Relaxed surfaces of IrTcAl3 (Cmcm)

Miller indices refer to the conventional cell with roughly a = 4.4 Å, b = 14.2 Å, c = 4.4 Å. A slab's termination, or an adsorbate's site, needn't be the most stable one. Unless it was free, the lattice is the bulk crystal's, which may come from another functional.

A (010) slab (6 Al, 2 Ir and 2 Tc atoms), relaxed in RPBE:
10
Lattice="4.4518 0 0 0 4.4534 0 0 0 20.1396" pbc="T T F"
Al 0 1.113 7.275
Al 2.226 3.34 7.274
Tc 0 3.34 8.391
Ir 2.226 1.113 8.649
Al 0 1.113 10.07
Al 2.226 3.34 10.07
Ir 0 3.34 11.49
Tc 2.226 1.113 11.748
Al 0 1.113 12.865
Al 2.226 3.34 12.865

A (010) slab with CO added as an adsorbate (12 Al, 1 C, 4 Ir, 1 O and 4 Tc atoms), relaxed in RPBE with the first 12 atoms held:
22
Lattice="4.4518 4.4534 0 -4.4518 4.4534 0 0 0 20.1396" pbc="T T F"
Al 0 1.113 6.025
Al -2.226 3.34 6.024
Al 2.226 3.34 6.024
Al 0 5.567 6.025
Tc 0 3.34 7.141
Tc 0 7.794 7.141
Ir -2.226 5.567 7.399
Ir 2.226 5.567 7.399
Al 0 1.113 8.82
Al -2.226 3.34 8.82
Al 2.226 3.34 8.82
Al 0 5.567 8.82
Ir 0 3.34 10.292
Ir 0 7.793 10.292
Tc -2.226 5.566 10.365
Tc 2.226 5.567 11.098
Al 0.161 1.113 11.636
Al 2.226 3.179 11.636
Al -2.226 3.5 11.636
Al -0.161 5.567 11.636
C 2.227 5.567 12.982
O 2.228 5.568 14.173

A (010) slab with CO added as an adsorbate (12 Al, 1 C, 4 Ir, 1 O and 4 Tc atoms), relaxed in RPBE with the first 12 atoms held:
22
Lattice="4.4518 4.4534 0 -4.4518 4.4534 0 0 0 20.1396" pbc="T T F"
Al 0 1.113 6.025
Al -2.226 3.34 6.024
Al 2.226 3.34 6.024
Al 0 5.567 6.025
Tc 0 3.34 7.141
Tc 0 7.794 7.141
Ir -2.226 5.567 7.399
Ir 2.226 5.567 7.399
Al 0 1.113 8.82
Al -2.226 3.34 8.82
Al 2.226 3.34 8.82
Al 0 5.567 8.82
Ir 0.012 3.337 10.231
Ir 0.021 7.81 10.284
Tc 2.209 5.572 10.401
Tc -2.197 5.555 10.607
Al -0.077 1.13 11.563
Al 2.22 3.411 11.56
Al 0.136 5.688 11.741
Al -2.284 3.175 11.752
C -1.732 4.917 12.487
O -0.824 5.36 13.333

A (010) slab (12 Al, 4 Ir and 4 Tc atoms), relaxed in RPBE with the first 12 atoms held:
20
Lattice="4.4518 4.4534 0 -4.4518 4.4534 0 0 0 20.1396" pbc="T T F"
Al 0 1.113 6.025
Al -2.226 3.34 6.024
Al 2.226 3.34 6.024
Al 0 5.567 6.025
Tc 0 3.34 7.141
Tc 0 7.794 7.141
Ir -2.226 5.567 7.399
Ir 2.226 5.567 7.399
Al 0 1.113 8.82
Al -2.226 3.34 8.82
Al 2.226 3.34 8.82
Al 0 5.567 8.82
Ir 0 3.34 10.235
Ir 0 7.793 10.235
Tc -2.226 5.566 10.505
Tc 2.226 5.567 10.504
Al 0 1.113 11.616
Al -2.226 3.34 11.615
Al 2.226 3.34 11.615
Al 0 5.567 11.616
